Relaxed structures: amorphous SiO2/HfO2 with an oxide layer of 75% Gd and 25% La

Each slab has the added oxide between SiO2 below and HfO2 above. Learned potentials melted, quenched and relaxed it. DFT then relaxed only its middle, for up to 12 steps.

A slab (Gd6Hf24La2O108Si24), relaxed in r2SCAN:
164
Lattice="10.5 0 0 0 10.5 0 0 0 30" pbc="T T F"
O 2.996 5.014 5.424
O 5.366 3.873 5.825
O 5.246 6.572 5.764
Si 4.455 5.193 6.127
O 0.257 4.085 6.388
O 7.318 8.254 6.359
Si 1.819 4.564 6.491
O 7.016 1.911 6.563
O 10.146 8.079 6.713
Si 5.887 7.631 6.849
O 3.101 0.407 6.945
O 2.465 3.141 7.012
Si 5.922 2.995 7.085
O 4.772 8.794 7.102
O 1.563 6.036 7.155
Si 8.675 8.676 7.197
O 8.685 10.321 7.246
O 2.119 8.527 7.531
Si 8.118 1.306 7.597
Si 0.922 7.451 7.594
Si 3.167 1.871 7.693
O 9.255 2.443 7.708
Si 3.418 9.474 7.678
O 4.739 2.2 7.841
Si 10.026 3.853 7.841
O 4.248 5.209 7.784
O 6.521 4.073 8.176
O 9.201 5.213 8.242
O 6.17 6.789 8.222
O 8.483 7.932 8.622
Si 5.619 5.339 8.695
O 7.323 1.287 9.012
O 0.644 3.569 8.995
O 2.486 1.594 9.148
Si 9.276 6.598 9.141
O 0.328 7.123 9.087
O 3.622 9.763 9.28
Si 1.337 2.439 9.939
O 0.292 1.268 10.329
O 5.251 5.432 10.251
Si 7.204 0.687 10.517
O 8.706 6.221 10.585
Si 4.452 9.489 10.633
O 5.988 10.104 10.607
O 8.59 10.41 10.937
O 4.588 7.905 11.076
O 1.831 3.321 11.216
O 2.809 5.821 11.212
Si 4.392 6.263 11.399
Si 9.964 0.585 11.53
O 7.076 1.899 11.617
O 3.585 10.373 11.671
Si 1.785 4.783 11.963
Si 9.077 5.637 12.047
O 0.227 5.372 12.079
O 8.382 4.175 12.244
O 0.316 9.971 12.309
O 9.554 1.813 12.505
Si 8.149 2.625 12.665
O 4.966 5.895 12.847
Si 3.848 0.215 13.227
O 8.648 6.709 13.166
O 2.204 4.647 13.512
Gd 6.778 8.161 13.509
O 4.234 1.745 13.636
O 5.126 9.781 13.66
Si 0.912 9.621 13.79
O 2.396 10.388 13.957
O 0.979 8.066 14.061
O 7.659 2.442 14.18
Gd 4.339 4.044 14.383
La 0.444 5.999 14.731
O 0.118 0.028 14.893
O 7.754 9.634 14.893
Gd 6.068 0.975 14.977
O 6.301 7.006 15.216
O 8.934 5.302 15.849
Gd 1.794 1.375 15.852
O 5.716 3.059 15.907
O 2.714 3.406 15.886
O 4.047 5.802 15.974
O 3.974 0.468 16.234
Hf 9.05 0.058 16.273
Si 5.158 6.928 16.379
Gd 8.042 3.365 16.492
O 9.95 1.929 16.605
O 4.744 8.467 16.601
Gd 8.145 7.11 16.662
O 7.343 1.033 16.848
O 9.703 8.714 16.845
O 1.003 5.625 16.972
O 2.258 8.915 17.032
Si 3.718 9.607 17.119
Hf 2.734 4.789 17.291
O 6.108 6.456 17.638
O 1.379 0.61 17.852
La 5.436 1.763 18.289
Hf 0.688 9.095 18.258
O 9.506 0.081 18.603
O 1.407 3.627 18.578
O 9.313 3.586 18.634
O 3.999 3.728 18.624
O 6.701 3.77 18.564
O 3.601 6.374 18.598
O 8.918 6.545 18.602
O 4.107 10.202 18.596
Hf 0.135 1.91 18.856
Hf 0.122 5.353 19.026
O 0.942 7.208 19.025
Hf 5.372 5.259 19.154
O 7.14 8.844 19.686
O 7.087 1.595 19.974
O 1.646 9.228 20.028
O 1.693 1.702 20.221
Hf 8.02 3.523 20.198
Hf 2.64 7.147 20.229
Hf 8.236 10.421 20.227
Hf 3.086 0.027 20.332
Hf 2.758 3.469 20.308
Hf 8.098 7.196 20.291
O 1.667 5.269 20.424
O 6.9 5.498 20.402
O 9.502 1.854 20.642
O 4.191 1.825 20.656
O 9.448 5.191 20.728
O 4.202 5.172 20.792
O 4.009 8.687 20.795
O 9.424 8.74 20.774
O 2.998 0.026 22.372
O 8.249 0.026 22.361
O 2.999 3.505 22.37
O 8.25 3.504 22.362
O 3.012 7.015 22.367
O 8.263 7.015 22.357
O 0.279 0.017 22.567
O 5.527 0.017 22.567
O 0.279 3.51 22.568
O 5.528 3.51 22.566
O 0.29 7.013 22.558
O 5.538 7.014 22.555
Hf 4.423 5.263 22.849
Hf 9.675 5.261 22.844
Hf 9.675 8.764 22.843
Hf 4.411 1.764 22.858
Hf 9.663 1.763 22.851
Hf 4.422 8.764 22.851
Hf 7.006 0.015 23.95
Hf 7.012 7.013 23.943
Hf 1.753 0.014 23.958
Hf 1.754 3.51 23.957
Hf 7.006 3.51 23.95
Hf 1.761 7.012 23.951
O 3.049 1.766 24.339
O 8.3 1.764 24.33
O 3.057 5.262 24.321
O 8.307 5.262 24.313
O 3.057 8.766 24.323
O 8.308 8.766 24.312
O 0.605 1.763 24.381
O 5.858 1.764 24.379
O 0.616 5.266 24.375
O 5.867 5.268 24.371
O 0.615 8.76 24.374
O 5.869 8.761 24.373

A slab (Gd6Hf24La2O108Si24), relaxed in r2SCAN:
164
Lattice="10.5 0 0 0 10.5 0 0 0 29" pbc="T T F"
O 10.183 8.895 5.016
O 0.717 1.18 5.24
O 9.416 6.224 5.288
O 10.373 3.712 5.365
O 7.665 4.291 5.637
O 4.187 0.811 5.734
Si 0.645 10.102 5.712
O 5.076 3.48 5.779
Si 9.2 7.764 5.782
O 7.568 8.087 5.836
O 2.51 2.918 5.916
Si 9.216 4.729 5.941
O 2.205 9.547 5.867
Si 0.905 2.618 6.042
O 4.89 8.663 6.189
Si 3.995 2.358 6.308
O 5.842 6.102 6.347
Si 6.223 4.49 6.385
Si 3.746 9.859 6.408
Si 6.169 7.696 6.645
O 10.27 10.38 7.045
O 9.73 7.758 7.317
O 9.373 4.705 7.571
O 0.59 2.769 7.662
O 4.166 2.169 7.929
O 6.368 3.982 7.913
O 3.679 10.112 8.028
Si 9.988 9.17 8.059
O 6.127 0.39 8.21
O 6.428 7.874 8.269
Si 10.389 3.931 8.584
Si 4.596 0.791 8.691
O 0.977 9.071 8.679
O 8.571 9.499 8.736
Si 7.252 10.29 9.324
Si 5.932 4.487 9.431
O 9.339 3.15 9.603
O 0.935 4.535 9.623
Si 6.929 7.452 9.711
O 4.364 4.223 9.776
O 6.136 6.049 9.878
O 7.743 1.106 10.098
O 8.446 7.009 10.11
Si 1.308 8.729 10.221
O 4.67 0.948 10.278
O 6.843 3.601 10.431
O 0.589 7.292 10.408
O 6.739 9.008 10.36
Si 8.152 2.609 10.557
O 2.854 8.734 10.625
Si 9.703 6.869 11.111
O 0.536 9.735 11.248
Si 3.744 4.197 11.288
Si 0.893 4.564 11.277
O 2.421 5.15 11.484
O 10.023 5.396 11.636
O 3.369 2.656 11.702
Si 4.412 1.386 11.857
O 8.429 2.735 12.135
Si 3.499 8.945 12.12
O 4.858 8.101 12.229
O 4.793 4.78 12.33
O 8.633 10.288 12.314
O 3.675 0.033 12.422
O 0.837 3.405 12.384
O 9.448 7.878 12.36
Si 9.977 9.451 12.44
O 5.627 1.823 12.794
La 6.964 8.512 13.066
Gd 6.723 4.023 13.277
O 6.803 6.318 13.325
O 2.586 8.236 13.276
Gd 8.96 1.444 13.835
Gd 4.392 6.387 13.809
O 0.04 9.721 13.931
Hf 1.523 3.623 14.279
O 0.528 1.901 14.741
O 2.462 5.424 14.719
O 7.929 3.031 14.946
O 7.521 10.31 14.923
O 5.255 4.647 15.05
Hf 1.768 8.907 15.03
O 5.415 8.105 15.134
O 3.009 10.48 15.316
O 0.159 4.494 15.355
O 0.08 7.476 15.44
O 2.839 2.888 15.754
Gd 5.398 0.284 15.915
Gd 9.16 9.138 15.967
Hf 1.654 1.283 16.334
Hf 1.191 6.028 16.269
O 0.688 9.957 16.417
O 2.324 7.729 16.549
Hf 4.462 4.073 16.668
Si 5.728 7.856 16.698
La 8.967 3.686 16.844
O 5.281 2.236 16.898
O 7.315 8.206 17.03
O 5.356 6.441 17.375
O 4.808 9.083 17.392
O 0.077 2.055 17.555
O 2.756 4.929 17.611
O 10.244 5.638 17.746
O 9.176 10.386 17.893
O 6.523 0.349 18.04
O 2.578 0.448 17.951
O 6.078 4.212 18.206
Gd 1.338 9.018 18.419
Hf 6.105 2.187 18.788
Hf 7.723 9.385 18.828
O 8.137 2.527 18.892
O 9.558 8.125 19.016
Si 4.551 9.041 19.073
Hf 9.734 1.314 19.298
O 4.119 2.773 19.347
Hf 6.036 5.998 19.298
O 3.171 8.296 19.278
O 5.952 8.182 19.415
Hf 2.644 4.447 19.526
O 1.478 2.845 19.641
Hf 9.776 6.295 19.585
Hf 2.739 1.328 19.691
O 7.946 5.599 19.914
O 4.497 10.473 19.925
O 0.938 0.168 20.02
O 4.415 5.353 20.113
O 1.065 5.533 20.116
O 8.21 0.139 20.2
O 2.765 1.445 21.747
O 6.264 1.443 21.747
O 9.771 1.447 21.748
O 2.763 6.695 21.745
O 6.268 6.691 21.743
O 9.775 6.697 21.746
O 2.761 4.167 21.943
O 6.264 4.165 21.94
O 9.765 4.168 21.94
O 2.766 9.418 21.946
O 6.265 9.415 21.941
O 9.767 9.418 21.945
Hf 1.016 0.033 22.233
Hf 4.514 0.031 22.232
Hf 8.014 0.03 22.232
Hf 1.014 5.285 22.229
Hf 4.512 5.28 22.225
Hf 8.013 5.28 22.227
Hf 2.761 2.695 23.332
Hf 6.261 2.693 23.332
Hf 9.764 2.697 23.332
Hf 2.765 7.944 23.332
Hf 6.265 7.941 23.33
Hf 9.768 7.946 23.334
O 1.015 1.403 23.705
O 4.513 1.398 23.705
O 8.01 1.398 23.703
O 4.516 6.646 23.699
O 8.015 6.648 23.699
O 1.015 6.651 23.706
O 1.011 3.845 23.758
O 4.513 3.839 23.753
O 8.013 3.841 23.754
O 1.017 9.093 23.762
O 4.517 9.088 23.757
O 8.013 9.09 23.758

A slab (Gd6Hf24La2O108Si24), relaxed in r2SCAN:
164
Lattice="10.5 0 0 0 10.5 0 0 0 29" pbc="T T F"
O 1.71 0.561 5.045
O 2.025 3.406 5.172
O 2.77 6.049 5.434
O 9.518 6.581 5.424
O 8.828 3.955 5.483
O 4.935 7.755 5.548
O 10.242 9.147 5.518
O 2.35 8.626 5.552
Si 1.447 2 5.765
O 10.325 1.927 5.888
Si 1.227 9.735 5.888
O 7.623 1.511 5.993
Si 3.375 7.465 6.003
Si 2.111 4.739 6.148
O 7.717 8.217 6.099
Si 9.323 7.994 6.207
Si 8.882 2.516 6.26
Si 9.522 5.212 6.267
Si 6.15 8.318 6.519
O 0.576 4.932 6.647
O 5.924 9.937 6.611
Si 6.875 0.625 7.159
O 2.175 1.933 7.223
O 3.033 4.495 7.444
O 1.116 10.161 7.477
O 8.635 5.38 7.635
O 3.365 7.484 7.628
O 9.944 7.774 7.713
O 8.842 2.826 7.858
O 5.944 7.46 7.899
O 8.086 10.448 8.004
O 5.98 1.523 8.151
Si 1.67 0.915 8.375
Si 8.258 4.146 8.61
Si 4.543 7.228 8.717
O 6.67 3.954 8.833
O 0.163 1.306 8.913
Si 3.426 4.432 9.014
Si 9.296 0.41 9.095
Si 5.944 2.628 9.316
O 4.411 5.693 9.269
Si 10.117 7.996 9.277
O 4.294 2.929 9.445
O 2.71 0.775 9.507
O 9.836 9.513 9.671
O 1.075 7.397 9.754
O 4.444 8.3 9.943
O 2.268 4.243 10.052
O 8.897 4.181 10.104
O 8.422 1.173 10.159
O 9.308 7.083 10.409
Si 3.585 1.617 10.555
O 6.296 2.299 10.838
O 4.603 0.412 10.872
Si 0.31 6.728 11.076
Si 4.204 9.331 11.2
O 0.493 5.181 11.313
Si 7.646 1.603 11.478
Si 1.792 3.822 11.641
Si 9.543 3.912 11.642
O 2.857 2.414 11.671
O 0.394 2.944 11.706
O 2.652 9.3 11.661
O 7.33 0.294 12.346
O 8.501 2.682 12.251
O 0.56 7.698 12.321
O 5.282 9.045 12.367
O 2.428 4.54 12.934
O 9.125 4.927 12.88
O 5.689 5.81 12.92
Si 1.679 8.752 12.886
La 7.564 6.623 13.306
Si 6.292 9.987 13.315
O 2.667 7.893 13.828
O 0.943 9.787 13.847
Gd 3.817 5.997 13.875
O 7.097 8.816 14.114
O 5.649 0.47 14.386
La 9.495 0.6 15.036
O 0.337 2.437 15.101
Gd 9.385 4.111 15.111
O 7.976 2.434 15.333
O 4.199 4.549 15.509
Gd 5.84 2.769 15.567
O 7.776 5.78 15.597
Gd 2.206 3.326 15.762
O 0.751 5.254 15.824
Gd 2.144 8.813 15.839
O 4.192 7.155 15.901
O 3.901 1.932 16.072
Gd 5.813 8.927 16.076
O 3.888 9.877 16.359
O 7.732 10.159 16.525
O 0.563 10.254 16.567
Hf 4.353 5.647 17.218
O 6.009 4.468 17.39
O 9.335 4.384 17.495
Hf 7.713 5.707 17.615
O 1.829 7.452 17.626
Hf 4.012 0.873 17.738
O 5.942 1.919 17.744
O 2.521 4.779 17.654
Hf 0.592 5.746 17.71
O 6.095 7.149 17.725
O 2.145 2.139 17.845
O 9.361 7.005 17.79
O 9.342 1.555 18.027
Hf 7.481 0.592 18.203
Hf 0.732 0.663 18.307
O 5.561 9.945 18.314
O 2.6 10.179 18.673
Hf 9.357 3.228 19.294
Hf 5.892 3.354 19.31
O 0.61 4.4 19.299
O 7.637 4.426 19.345
O 4.272 4.562 19.339
Hf 2.478 3.476 19.368
Hf 9.329 8.175 19.43
Hf 5.978 8.301 19.401
Hf 2.161 8.378 19.383
O 0.287 9.541 19.363
O 7.808 9.517 19.366
O 4.095 1.998 19.719
O 4.06 7.574 19.724
O 7.533 1.948 19.863
O 0.575 1.975 19.915
O 0.588 7.075 19.886
O 7.582 7.071 19.877
O 2.326 3.131 21.491
O 5.826 3.138 21.496
O 9.32 3.135 21.485
O 2.335 8.379 21.486
O 5.841 8.386 21.49
O 9.325 8.38 21.481
O 2.333 0.604 21.678
O 5.831 0.608 21.686
O 9.328 0.607 21.675
O 2.331 5.852 21.687
O 5.83 5.858 21.693
O 9.33 5.852 21.683
Hf 0.579 1.719 21.964
Hf 4.081 1.722 21.977
Hf 7.579 1.726 21.97
Hf 0.58 6.965 21.968
Hf 4.081 6.97 21.975
Hf 7.583 6.973 21.972
Hf 2.327 4.381 23.078
Hf 5.828 4.388 23.083
Hf 9.326 4.382 23.075
Hf 2.333 9.633 23.069
Hf 5.836 9.636 23.075
Hf 9.331 9.634 23.065
O 0.571 3.085 23.439
O 7.579 3.092 23.448
O 0.581 8.338 23.434
O 4.086 8.338 23.445
O 7.591 8.342 23.447
O 0.582 0.279 23.489
O 4.081 0.279 23.499
O 7.584 0.286 23.497
O 4.074 3.088 23.452
O 0.578 5.529 23.502
O 4.075 5.531 23.507
O 7.58 5.536 23.503

A slab (Gd6Hf24La2O108Si24), relaxed in r2SCAN:
164
Lattice="10.5 0 0 0 10.5 0 0 0 30" pbc="T T F"
O 8.546 9.016 5.494
O 9.991 1.163 5.691
O 8.214 6.169 5.724
O 1.482 3.083 6.119
O 9.409 3.753 6.136
Si 9.007 10.452 6.245
O 6.736 4.058 6.32
Si 7.879 7.685 6.257
O 2.165 5.665 6.403
O 6.249 7.796 6.413
O 7.59 0.715 6.462
Si 10.462 2.546 6.48
Si 8.198 4.75 6.566
O 4.088 3.887 6.74
O 3.49 7.952 6.706
Si 2.477 4.132 6.887
O 5.176 10.099 6.929
Si 4.969 8.501 7.151
Si 2.273 7.023 7.301
Si 5.566 3.624 7.368
O 0.841 7.789 7.35
Si 6.334 0.602 7.481
O 9.816 9.944 7.571
O 5.664 2.043 7.681
O 8.616 7.689 7.695
O 10.492 2.224 8.063
Si 10.016 8.405 8.071
O 8.33 4.993 8.183
O 2.137 4.033 8.472
O 4.992 8.235 8.739
O 6.987 0.029 8.846
O 5.89 4.426 8.767
O 2.608 6.528 8.826
Si 7.31 4.896 9.447
Si 0.283 1.922 9.621
Si 2.558 5.121 9.613
O 10.145 8.503 9.697
O 1.868 1.514 9.853
O 9.953 0.67 10.171
O 3.609 9.887 10.244
O 7.717 3.592 10.322
O 7.276 6.239 10.324
Si 4.632 8.619 10.261
O 4 4.87 10.357
O 10.279 3.205 10.526
Si 6.888 10.433 10.466
Si 2.41 0.316 10.825
O 1.559 5.231 10.866
Si 10.1 9.668 10.898
O 5.977 9.142 10.978
O 8.282 9.813 11.076
O 4.22 7.339 11.174
O 1.254 9.819 11.24
O 6.243 1.139 11.273
Si 8.936 3.508 11.387
Si 4.429 5.8 11.613
Si 7.447 6.004 11.931
O 2.997 1.135 12.168
O 8.668 4.949 12.172
O 5.896 5.442 12.296
O 8.821 2.398 12.539
Si 1.8 5.04 12.468
O 9.933 9.132 12.565
O 1.604 3.443 12.774
O 3.419 5.38 12.825
O 7.647 7.289 12.814
Hf 8.055 9.184 13.094
Gd 5.226 1.046 13.216
Si 2.394 2.152 13.347
O 0.89 6.011 13.278
O 7.487 0.567 13.785
Si 7.897 2.173 13.86
O 6.489 2.95 13.879
O 3.774 2.647 14.086
O 4.748 9.638 14.276
O 1.569 1.365 14.473
Gd 5.415 4.814 14.704
Gd 0.102 7.362 14.725
O 5.641 7.155 14.896
O 8.658 8.877 14.948
O 8.777 2.438 15.178
O 9.004 6.138 15.347
Si 4.672 8.415 15.318
La 10.131 0.478 15.615
O 3.207 7.735 15.673
O 3.801 4.749 16.203
O 1.015 5.654 16.2
Gd 2.916 2.65 16.285
Gd 7.508 7.373 16.251
O 6.763 5.203 16.436
O 0.44 8.95 16.415
La 9.439 4.291 16.561
O 0.517 2.266 16.805
O 5.326 8.881 16.797
O 4.94 2.119 16.917
Hf 2.664 6.264 16.883
O 9.75 0.264 18.237
O 9.261 7.36 18.187
O 2.266 3.2 18.346
O 7.105 0.157 18.411
O 7.422 3.333 18.355
Gd 5.933 5.141 18.419
O 1.747 7.436 18.366
Hf 0.283 8.885 18.359
O 1.749 0.103 18.537
Hf 5.934 1.902 18.547
O 6.656 7.316 18.546
Hf 5.72 9.181 18.718
Hf 0.598 1.935 18.768
O 3.765 5.796 18.801
O 10.055 3.803 18.902
O 4.694 0.467 19.289
O 4.935 3.406 19.564
O 4.146 8.6 19.796
Hf 8.227 7.359 19.893
Hf 8.503 0.167 19.971
Hf 3.065 3.773 19.996
Hf 2.782 7.134 20.026
Hf 8.499 3.45 20.059
O 9.551 8.933 20.124
Hf 2.963 10.448 20.061
O 9.717 1.757 20.321
O 7.557 5.375 20.304
O 7.159 1.838 20.512
O 2.091 1.895 20.494
O 7.018 8.97 20.463
O 1.922 5.36 20.591
O 1.738 8.857 20.566
O 3.082 0.125 22.16
O 8.334 0.128 22.168
O 3.081 3.629 22.161
O 8.331 3.631 22.168
O 3.083 7.128 22.16
O 8.334 7.127 22.167
O 0.554 0.133 22.359
O 5.806 0.135 22.359
O 0.553 3.632 22.357
O 5.805 3.634 22.36
O 0.555 7.131 22.358
O 5.807 7.134 22.361
Hf 1.668 1.883 22.644
Hf 1.669 5.382 22.645
Hf 1.67 8.882 22.645
Hf 6.92 1.883 22.651
Hf 6.921 5.383 22.653
Hf 6.922 8.883 22.652
Hf 4.333 0.131 23.745
Hf 4.334 3.632 23.745
Hf 4.334 7.132 23.746
Hf 9.586 0.132 23.752
Hf 9.586 3.632 23.75
Hf 9.586 7.131 23.75
O 3.039 1.88 24.115
O 8.29 1.883 24.124
O 3.041 5.383 24.116
O 8.291 5.384 24.127
O 3.04 8.88 24.118
O 8.292 8.879 24.125
O 0.232 1.883 24.172
O 5.48 1.882 24.173
O 0.233 5.381 24.171
O 5.48 5.382 24.173
O 0.232 8.883 24.171
O 5.48 8.884 24.172

A slab (Gd6Hf24La2O108Si24), relaxed in r2SCAN:
164
Lattice="10.5 0 0 0 10.5 0 0 0 29" pbc="T T F"
O 1.194 2.421 5.011
O 9.444 0.815 5.371
O 3.773 2.955 5.436
O 1.853 4.984 5.394
O 1.628 7.661 5.489
O 5.391 8.342 5.645
Si 2.246 3.444 5.729
O 3.962 6.274 5.715
O 7.312 9.922 5.67
O 5.031 0.62 5.785
Si 0.433 1.247 5.833
O 1.341 10.381 5.79
O 9.752 8.802 5.96
Si 2.404 6.354 6.084
O 6.418 5.698 6.216
Si 0.856 8.887 6.227
Si 8.786 10.09 6.223
Si 4.861 2.137 6.343
Si 5.823 9.786 6.259
O 6.269 3.005 6.355
Si 5.295 6.881 6.359
Si 6.443 4.4 7.208
O 0.125 1.775 7.336
O 2.088 3.343 7.328
O 2.34 6.485 7.713
O 1.108 8.76 7.825
O 8.699 10.322 7.838
O 4.353 1.982 7.895
O 5.719 9.681 7.887
O 5.27 7.155 7.961
O 5.158 4.375 8.204
O 7.704 4.504 8.239
Si 0.986 2.712 8.316
Si 1.553 7.498 8.726
Si 5.941 8.342 8.816
Si 4.835 3.032 9.031
O 0.121 3.906 8.964
O 7.535 8.233 9.067
Si 8.398 9.61 9.25
O 1.68 1.751 9.419
O 0.466 6.538 9.449
O 6.303 2.631 9.57
Si 7.55 3.677 9.664
O 2.542 8.097 9.854
Si 0.474 5.048 10.103
O 9.748 9.341 10.072
O 7.505 0.12 10.153
O 8.617 2.584 10.246
O 5.129 8.55 10.202
O 3.978 3.333 10.327
O 3.571 0.092 10.539
Si 2.203 0.994 10.744
Si 3.614 8.909 10.737
O 1.895 4.694 10.784
O 7.39 4.837 10.785
Si 8.023 1.323 11.132
O 9.924 5.058 11.314
O 1.234 10.365 11.292
Si 2.953 3.714 11.525
Si 10.22 9.905 11.536
O 9.373 0.773 11.902
O 2.37 2.184 11.858
Si 8.484 4.94 12.012
O 6.932 1.489 12.277
O 3.587 8.645 12.313
O 10.058 8.826 12.655
La 5.438 10.389 12.864
O 8.23 3.695 12.997
O 3.416 4.208 12.964
O 8.063 6.145 13.004
O 6.903 8.652 13.601
O 0.97 1.046 13.977
O 5.007 6.6 14.088
Gd 6.576 4.895 14.223
Gd 2.72 7.392 14.196
Gd 9.24 7.668 14.18
O 4.559 1.434 14.339
La 9.163 2.023 14.366
Gd 2.534 2.567 14.439
O 0.601 6.377 14.373
Si 5.954 7.821 14.63
O 1.52 9.012 14.832
O 0.276 3.557 14.858
Si 1.201 0.015 15.206
O 4.949 8.962 15.241
O 7.024 6.886 15.532
O 7.398 0.442 15.646
O 7.493 3.566 15.669
Hf 0.688 5.152 15.901
O 10.293 0.208 16.046
O 2.488 0.663 16.054
Gd 5.255 0.523 16.179
O 2.402 3.807 16.347
O 2.467 6.571 16.297
O 9.147 8.336 16.382
O 9.289 5.462 16.787
Hf 8.609 10.218 17.013
Hf 8.067 6.96 17.369
Hf 7.608 3.481 17.605
O 6.003 2.262 17.663
O 8.711 1.784 17.756
O 7.064 8.843 17.859
O 1.046 5.322 18.044
O 6.726 5.392 17.962
O 0.937 2.015 18.072
Gd 2.38 0.257 18.219
Hf 2.514 6.895 18.206
O 1.511 8.69 18.16
Hf 2.274 3.588 18.317
O 4.589 10.395 18.383
O 3.579 5.084 18.832
O 4.329 7.515 18.808
O 9.349 10.245 18.97
O 3.455 2.162 19.052
O 9.29 7.137 19.089
O 9.051 3.756 19.25
Hf 5.728 8.92 19.321
Hf 10.038 1.801 19.361
Hf 5.327 1.781 19.467
Hf 5.405 5.546 19.475
Hf 10.233 5.335 19.567
Hf 0.063 8.768 19.551
O 6.163 3.641 19.945
O 1.065 0.123 20.045
O 1.059 3.708 20.035
O 1.224 6.997 20.031
O 6.47 0.195 20.056
O 6.516 7.143 20.053
O 5.179 1.888 21.632
O 10.429 1.889 21.631
O 5.177 5.391 21.631
O 10.427 5.391 21.629
O 5.177 8.889 21.63
O 10.428 8.892 21.629
O 2.457 1.882 21.827
O 7.706 1.884 21.828
O 2.456 5.381 21.826
O 7.706 5.381 21.829
O 2.456 8.882 21.826
O 7.706 8.882 21.826
Hf 1.343 0.132 22.115
Hf 6.593 0.132 22.114
Hf 1.343 3.632 22.115
Hf 6.593 3.634 22.116
Hf 1.344 7.133 22.113
Hf 6.593 7.132 22.115
Hf 3.929 1.881 23.217
Hf 9.18 1.883 23.216
Hf 3.928 5.382 23.216
Hf 9.18 5.382 23.215
Hf 3.929 8.881 23.215
Hf 9.179 8.882 23.215
O 2.784 0.131 23.641
O 5.225 0.134 23.587
O 8.034 0.132 23.639
O 10.475 0.137 23.588
O 2.783 3.631 23.641
O 5.224 3.636 23.587
O 8.034 3.632 23.643
O 10.475 3.638 23.585
O 2.784 7.131 23.639
O 5.224 7.137 23.588
O 8.035 7.132 23.64
O 10.475 7.137 23.585

A slab (Gd6Hf24La2O108Si24), relaxed in r2SCAN:
164
Lattice="10.5 0 0 0 10.5 0 0 0 29" pbc="T T F"
O 4.05 3.231 5.212
O 6.595 4.036 5.285
O 1.349 4.02 5.465
O 7.47 6.649 5.475
O 6.12 1.372 5.622
O 5.039 7.69 5.63
O 3.249 5.728 5.695
Si 5.555 2.891 5.797
O 6.96 9.418 5.832
Si 2.902 4.169 5.945
O 9.084 4.483 5.883
Si 7.578 5.099 6.049
Si 6.583 7.89 6.112
O 8.576 0.774 6.303
Si 0.034 3.964 6.449
Si 3.808 7.034 6.459
Si 7.029 0.372 6.558
O 2.605 8.134 6.569
O 0.008 2.388 6.837
O 0.534 10.145 6.801
Si 9.966 0.881 7.114
O 5.448 2.96 7.403
O 2.979 3.756 7.536
Si 1.488 8.949 7.455
O 0.316 5.029 7.641
O 6.995 5.216 7.584
O 6.71 7.757 7.736
O 4.504 6.445 7.833
O 0.514 7.755 8.011
O 6.599 0.377 8.182
Si 6.077 6.374 8.303
Si 4.164 3.02 8.36
O 2.411 9.719 8.54
O 9.461 0.794 8.643
Si 0.559 6.25 8.652
O 3.743 1.508 8.769
Si 2.685 0.515 9.472
O 4.774 3.789 9.646
O 9.66 5.813 9.631
O 1.314 1.294 9.844
O 9.937 3.106 9.787
O 1.709 6.265 9.75
Si 6.613 10.441 9.759
Si 10.199 1.526 9.901
O 6.071 6.126 9.874
O 5.331 9.412 9.958
O 7.558 4.048 10.166
O 7.932 9.568 10.188
Si 9.148 4.429 10.305
Si 6.022 4.564 10.314
O 6.496 1.198 10.789
O 10.404 8.759 10.939
O 3.304 0.124 10.961
O 9.641 0.809 11.262
Si 4.387 9.346 11.28
Si 9.151 9.685 11.259
Gd 1.399 7.365 11.61
O 3.431 8.126 11.592
O 9.422 4.412 11.934
O 5.639 4.545 11.866
O 1.486 3.427 12.266
O 5.364 9.71 12.553
O 8.524 9.445 12.764
La 6.597 1.981 12.881
Si 0.313 4.294 12.853
O 7.045 6.878 12.889
La 2.365 1.471 12.984
Si 6.088 5.54 13.077
O 0.467 5.883 13.227
O 4.459 2.38 13.541
O 0.926 9.115 13.646
O 4.742 6.127 13.714
Hf 6.782 8.868 13.688
O 7.074 4.519 13.862
O 10.261 3.523 14.192
Gd 8.749 5.93 14.236
O 7.178 0.123 14.645
O 3.317 9.874 14.579
Si 1.948 9.012 14.876
O 8.144 7.983 15.113
Gd 9.472 9.943 15.076
O 2.366 1.804 15.215
O 5.402 8.561 15.388
Hf 4.075 2.829 15.491
O 2.503 7.606 15.498
O 8.964 1.682 15.556
O 3.349 4.683 15.599
Hf 4.261 6.423 15.583
Si 9.724 3.132 15.704
Si 4.465 9.874 15.786
O 4.979 0.899 15.87
O 8.796 4.472 15.954
O 6.052 3.161 16.2
O 1.139 9.63 16.171
O 6.119 6.172 16.368
Hf 6.903 1.345 16.758
O 0.379 3.076 16.838
Hf 7.229 8.065 17.064
O 8.938 9.463 17.209
O 3.643 9.627 17.206
O 6.476 9.925 17.348
Hf 7.201 4.626 17.413
Gd 1.915 1.002 17.483
O 3.303 2.823 17.495
O 3.47 6.462 17.541
O 8.321 6.403 17.599
O 8.071 2.773 17.727
Gd 1.908 4.68 17.668
Hf 2.103 8.142 17.777
O 0.734 6.71 17.902
O 5.794 1.567 18.515
O 5.638 4.593 18.716
O 5.931 7.748 18.681
O 0.239 1.28 18.782
O 1.041 9.41 18.765
Hf 4.449 2.844 19.139
Hf 9.544 2.82 19.093
O 0.265 4.456 19.127
Hf 9.638 6.226 19.107
Gd 5.019 9.933 19.068
Hf 9.648 9.955 19.075
Hf 4.614 6.344 19.172
O 3.309 1.127 19.531
O 8.298 4.657 19.506
O 3.282 8.023 19.527
O 3.222 4.623 19.581
O 8.789 8.11 19.595
O 8.428 1.017 19.652
O 4.413 2.845 21.223
O 9.663 2.846 21.218
O 4.411 6.343 21.217
O 9.661 6.345 21.212
O 4.416 9.849 21.223
O 9.665 9.85 21.216
O 1.883 2.846 21.417
O 7.132 2.844 21.416
O 1.88 6.346 21.406
O 7.131 6.345 21.406
O 1.886 9.848 21.417
O 7.133 9.844 21.413
Hf 3 1.098 21.707
Hf 8.249 1.095 21.7
Hf 2.997 4.598 21.701
Hf 8.247 4.595 21.695
Hf 2.997 8.095 21.698
Hf 8.247 8.095 21.693
Hf 0.408 2.846 22.806
Hf 5.661 2.844 22.808
Hf 0.408 6.345 22.798
Hf 5.66 6.343 22.801
Hf 0.41 9.845 22.804
Hf 5.662 9.842 22.808
O 1.554 1.096 23.231
O 4.363 1.098 23.187
O 6.806 1.092 23.227
O 9.611 1.098 23.178
O 1.553 4.598 23.225
O 4.361 4.598 23.178
O 6.805 4.596 23.223
O 9.61 4.601 23.174
O 1.555 8.093 23.223
O 4.363 8.094 23.173
O 6.806 8.091 23.223
O 9.612 8.096 23.168
